Relaxed structures: Hf2ZrIrN

In Hf2ZrIrN, one Ir atom in 6 was replaced by Ru, Sn or Pb. All runs used one cell of 30 atoms, in which the atoms and the lattice relaxed.

Hf2ZrIrN (Cmcm), relaxed in r2SCAN:
{"group": "Cmcm", "cell": {"a": 3.263, "b": 11.477, "c": 8.828}, "sites": [["Hf", "8f", 0, 0.3691, 0.0579], ["Ir", "4c", 0, 0.2519, 0.75], ["N", "4a", 0, 0, 0], ["Zr", "4c", 0, 0.055, 0.25]]}

Hf2ZrIrN (Cmcm), relaxed in PBEsol:
{"group": "Cmcm", "cell": {"a": 3.227, "b": 11.385, "c": 8.786}, "sites": [["Hf", "8f", 0, 0.3689, 0.0553], ["Ir", "4c", 0, 0.2523, 0.75], ["N", "4a", 0, 0, 0], ["Zr", "4c", 0, 0.0537, 0.25]]}

Hf2ZrIrN (Cmcm), relaxed in r2SCAN+SOC:
{"group": "Cmcm", "cell": {"a": 3.265, "b": 11.459, "c": 8.82}, "sites": [["Hf", "8f", 0, 0.3688, 0.0576], ["Ir", "4c", 0, 0.252, 0.75], ["N", "4a", 0, 0, 0], ["Zr", "4c", 0, 0.0549, 0.25]]}

Hf2ZrIrN (Cmcm), relaxed in HSE06:
{"group": "Cmcm", "cell": {"a": 3.231, "b": 11.556, "c": 8.822}, "sites": [["Hf", "8f", 0, 0.3696, 0.058], ["Ir", "4c", 0, 0.2526, 0.75], ["N", "4a", 0, 0, 0], ["Zr", "4c", 0, 0.0543, 0.25]]}

Ru substituting for Ir in Hf2ZrIrN (Cmcm), 1 in 6, relaxed in r2SCAN:
{"group": "Amm2", "cell": {"a": 8.835, "b": 9.754, "c": 11.488}, "sites": [["Hf", "4c", 0.1924, 0, 0.703], ["Hf", "4c", 0.3075, 0, 0.9647], ["Hf", "8f", 0.1912, 0.1659, 0.2021], ["Hf", "8f", 0.3075, 0.1666, 0.4643], ["Ir", "2b", 0.5, 0, 0.5854], ["Ir", "4d", 0, 0.1665, 0.5815], ["Ir", "4e", 0.5, 0.1671, 0.0853], ["N", "4c", 0.25, 0, 0.3335], ["N", "8f", 0.2503, 0.1668, 0.8331], ["Ru", "2a", 0, 0, 0.0785], ["Zr", "2a", 0, 0, 0.3877], ["Zr", "2b", 0.5, 0, 0.2787], ["Zr", "4d", 0, 0.1667, 0.8893], ["Zr", "4e", 0.5, 0.1671, 0.7785]]}

Ru substituting for Ir in Hf2ZrIrN (Cmcm), 1 in 6, relaxed in PBEsol:
{"group": "Amm2", "cell": {"a": 8.781, "b": 9.663, "c": 11.4}, "sites": [["Hf", "4c", 0.1945, 0, 0.7026], ["Hf", "4c", 0.305, 0, 0.9647], ["Hf", "8f", 0.1934, 0.166, 0.2021], ["Hf", "8f", 0.3053, 0.1666, 0.4644], ["Ir", "2b", 0.5, 0, 0.5862], ["Ir", "4d", 0, 0.1665, 0.5808], ["Ir", "4e", 0.5, 0.1669, 0.086], ["N", "4c", 0.25, 0, 0.3334], ["N", "8f", 0.2501, 0.1669, 0.8332], ["Ru", "2a", 0, 0, 0.0779], ["Zr", "2a", 0, 0, 0.3867], ["Zr", "2b", 0.5, 0, 0.28], ["Zr", "4d", 0, 0.1666, 0.8881], ["Zr", "4e", 0.5, 0.1671, 0.7797]]}

Ru substituting for Ir in Hf2ZrIrN (Cmcm), 1 in 6, relaxed in r2SCAN+SOC:
{"group": "Amm2", "cell": {"a": 8.829, "b": 9.762, "c": 11.469}, "sites": [["Hf", "4c", 0.1926, 0, 0.7027], ["Hf", "4c", 0.3076, 0, 0.9648], ["Hf", "8f", 0.1915, 0.1659, 0.2019], ["Hf", "8f", 0.3073, 0.1667, 0.4646], ["Ir", "2b", 0.5, 0, 0.5857], ["Ir", "4d", 0, 0.1666, 0.5814], ["Ir", "4e", 0.5, 0.1671, 0.0854], ["N", "4c", 0.25, 0, 0.3335], ["N", "8f", 0.2503, 0.1669, 0.8331], ["Ru", "2a", 0, 0, 0.0782], ["Zr", "2a", 0, 0, 0.3878], ["Zr", "2b", 0.5, 0, 0.279], ["Zr", "4d", 0, 0.1667, 0.8893], ["Zr", "4e", 0.5, 0.1673, 0.7784]]}

Ru substituting for Ir in Hf2ZrIrN (Cmcm), 1 in 6, relaxed in HSE06:
{"group": "Amm2", "cell": {"a": 8.82, "b": 9.71, "c": 11.534}, "sites": [["Hf", "4c", 0.1919, 0, 0.7035], ["Hf", "4c", 0.3082, 0, 0.9644], ["Hf", "8f", 0.1903, 0.166, 0.2022], ["Hf", "8f", 0.308, 0.1666, 0.4639], ["Ir", "2b", 0.5, 0, 0.5859], ["Ir", "4d", 0, 0.166, 0.5805], ["Ir", "4e", 0.5, 0.1671, 0.086], ["N", "4c", 0.2499, 0, "1/3"], ["N", "8f", 0.2502, 0.1669, 0.8332], ["Ru", "2a", 0, 0, 0.0777], ["Zr", "2a", 0, 0, 0.3878], ["Zr", "2b", 0.5, 0, 0.2789], ["Zr", "4d", 0, 0.1668, 0.8899], ["Zr", "4e", 0.5, 0.167, 0.7788]]}

Sn substituting for Ir in Hf2ZrIrN (Cmcm), 1 in 6, relaxed in r2SCAN:
{"group": "Amm2", "cell": {"a": 8.861, "b": 9.889, "c": 11.471}, "sites": [["Hf", "4c", 0.1905, 0, 0.6998], ["Hf", "4c", 0.3079, 0, 0.9636], ["Hf", "8f", 0.2042, 0.1723, 0.2069], ["Hf", "8f", 0.3076, 0.1673, 0.4666], ["Ir", "2b", 0.5, 0, 0.5844], ["Ir", "4d", 0, 0.1713, 0.5831], ["Ir", "4e", 0.5, 0.164, 0.0834], ["N", "4c", 0.2483, 0, 0.334], ["N", "8f", 0.2511, 0.1667, 0.8324], ["Sn", "2a", 0, 0, 0.077], ["Zr", "2a", 0, 0, 0.3927], ["Zr", "2b", 0.5, 0, 0.279], ["Zr", "4d", 0, 0.1743, 0.8779], ["Zr", "4e", 0.5, 0.1644, 0.7798]]}

Sn substituting for Ir in Hf2ZrIrN (Cmcm), 1 in 6, relaxed in PBEsol:
{"group": "Amm2", "cell": {"a": 8.814, "b": 9.803, "c": 11.362}, "sites": [["Hf", "4c", 0.1923, 0, 0.6985], ["Hf", "4c", 0.3052, 0, 0.963], ["Hf", "8f", 0.2064, 0.1712, 0.2071], ["Hf", "8f", 0.3054, 0.1677, 0.467], ["Ir", "2b", 0.5, 0, 0.5845], ["Ir", "4d", 0, 0.1737, 0.5828], ["Ir", "4e", 0.5, 0.1626, 0.0839], ["N", "4c", 0.2483, 0, 0.3349], ["N", "8f", 0.2514, 0.1662, 0.8324], ["Sn", "2a", 0, 0, 0.0768], ["Zr", "2a", 0, 0, 0.3935], ["Zr", "2b", 0.5, 0, 0.2815], ["Zr", "4d", 0, 0.1738, 0.8756], ["Zr", "4e", 0.5, 0.1647, 0.7803]]}

Sn substituting for Ir in Hf2ZrIrN (Cmcm), 1 in 6, relaxed in r2SCAN+SOC:
{"group": "Amm2", "cell": {"a": 8.856, "b": 9.883, "c": 11.463}, "sites": [["Hf", "4c", 0.1912, 0, 0.6998], ["Hf", "4c", 0.308, 0, 0.9636], ["Hf", "8f", 0.2044, 0.1724, 0.2064], ["Hf", "8f", 0.3069, 0.1671, 0.4666], ["Ir", "2b", 0.5, 0, 0.5848], ["Ir", "4d", 0, 0.1709, 0.583], ["Ir", "4e", 0.5, 0.1646, 0.0839], ["N", "4c", 0.2484, 0, 0.334], ["N", "8f", 0.2512, 0.1668, 0.8326], ["Sn", "2a", 0, 0, 0.0771], ["Zr", "2a", 0, 0, 0.3917], ["Zr", "2b", 0.5, 0, 0.2791], ["Zr", "4d", 0, 0.1742, 0.8779], ["Zr", "4e", 0.5, 0.1644, 0.7802]]}

Sn substituting for Ir in Hf2ZrIrN (Cmcm), 1 in 6, relaxed in HSE06:
{"group": "Amm2", "cell": {"a": 8.848, "b": 9.814, "c": 11.546}, "sites": [["Hf", "4c", 0.1901, 0, 0.7009], ["Hf", "4c", 0.3082, 0, 0.9633], ["Hf", "8f", 0.2035, 0.1727, 0.2068], ["Hf", "8f", 0.3076, 0.1673, 0.4656], ["Ir", "2b", 0.5, 0, 0.5858], ["Ir", "4d", 0, 0.1698, 0.5823], ["Ir", "4e", 0.5, 0.1643, 0.0841], ["N", "4c", 0.2482, 0, 0.3338], ["N", "8f", 0.2509, 0.1671, 0.8327], ["Sn", "2a", 0, 0, 0.076], ["Zr", "2a", 0, 0, 0.3917], ["Zr", "2b", 0.5, 0, 0.2788], ["Zr", "4d", 0, 0.1742, 0.878], ["Zr", "4e", 0.5, 0.1639, 0.7811]]}

Pb substituting for Ir in Hf2ZrIrN (Cmcm), 1 in 6, relaxed in r2SCAN:
{"group": "Amm2", "cell": {"a": 8.866, "b": 9.922, "c": 11.473}, "sites": [["Hf", "4c", 0.1904, 0, 0.6997], ["Hf", "4c", 0.3098, 0, 0.9625], ["Hf", "8f", 0.2058, 0.1738, 0.2074], ["Hf", "8f", 0.3078, 0.167, 0.4669], ["Ir", "2b", 0.5, 0, 0.584], ["Ir", "4d", 0, 0.1702, 0.5832], ["Ir", "4e", 0.5, 0.1639, 0.0832], ["N", "4c", 0.2483, 0, 0.3336], ["N", "8f", 0.2512, 0.1665, 0.8327], ["Pb", "2a", 0, 0, 0.0777], ["Zr", "2a", 0, 0, 0.3925], ["Zr", "2b", 0.5, 0, 0.2792], ["Zr", "4d", 0, 0.1757, 0.8771], ["Zr", "4e", 0.5, 0.164, 0.7799]]}

Pb substituting for Ir in Hf2ZrIrN (Cmcm), 1 in 6, relaxed in PBEsol:
{"group": "Amm2", "cell": {"a": 8.82, "b": 9.835, "c": 11.365}, "sites": [["Hf", "4c", 0.1923, 0, 0.6986], ["Hf", "4c", 0.3072, 0, 0.9619], ["Hf", "8f", 0.208, 0.1726, 0.2075], ["Hf", "8f", 0.3056, 0.1674, 0.4672], ["Ir", "2b", 0.5, 0, 0.5841], ["Ir", "4d", 0, 0.1721, 0.583], ["Ir", "4e", 0.5, 0.1626, 0.0839], ["N", "4c", 0.2484, 0, 0.3344], ["N", "8f", 0.2516, 0.1661, 0.8327], ["Pb", "2a", 0, 0, 0.0775], ["Zr", "2a", 0, 0, 0.3931], ["Zr", "2b", 0.5, 0, 0.2815], ["Zr", "4d", 0, 0.1753, 0.875], ["Zr", "4e", 0.5, 0.1643, 0.7803]]}

Pb substituting for Ir in Hf2ZrIrN (Cmcm), 1 in 6, relaxed in r2SCAN+SOC:
{"group": "Amm2", "cell": {"a": 8.858, "b": 9.919, "c": 11.462}, "sites": [["Hf", "4c", 0.1913, 0, 0.6999], ["Hf", "4c", 0.31, 0, 0.9626], ["Hf", "8f", 0.2057, 0.1739, 0.2069], ["Hf", "8f", 0.3072, 0.1668, 0.4668], ["Ir", "2b", 0.5, 0, 0.5844], ["Ir", "4d", 0, 0.1693, 0.5832], ["Ir", "4e", 0.5, 0.1647, 0.0837], ["N", "4c", 0.2483, 0, 0.3333], ["N", "8f", 0.2512, 0.1667, 0.8329], ["Pb", "2a", 0, 0, 0.0778], ["Zr", "2a", 0, 0, 0.3915], ["Zr", "2b", 0.5, 0, 0.279], ["Zr", "4d", 0, 0.1756, 0.8774], ["Zr", "4e", 0.5, 0.1641, 0.7802]]}

Pb substituting for Ir in Hf2ZrIrN (Cmcm), 1 in 6, relaxed in HSE06:
{"group": "Amm2", "cell": {"a": 8.848, "b": 9.857, "c": 11.54}, "sites": [["Hf", "4c", 0.1897, 0, 0.7006], ["Hf", "4c", 0.3098, 0, 0.9622], ["Hf", "8f", 0.205, 0.174, 0.2073], ["Hf", "8f", 0.3082, 0.1673, 0.4662], ["Ir", "2b", 0.5, 0, 0.5854], ["Ir", "4d", 0, 0.1691, 0.5823], ["Ir", "4e", 0.5, 0.1633, 0.084], ["N", "4c", 0.2482, 0, 0.3336], ["N", "8f", 0.251, 0.1669, 0.8328], ["Pb", "2a", 0, 0, 0.0767], ["Zr", "2a", 0, 0, 0.3919], ["Zr", "2b", 0.5, 0, 0.2791], ["Zr", "4d", 0, 0.1758, 0.8773], ["Zr", "4e", 0.5, 0.1635, 0.7807]]}
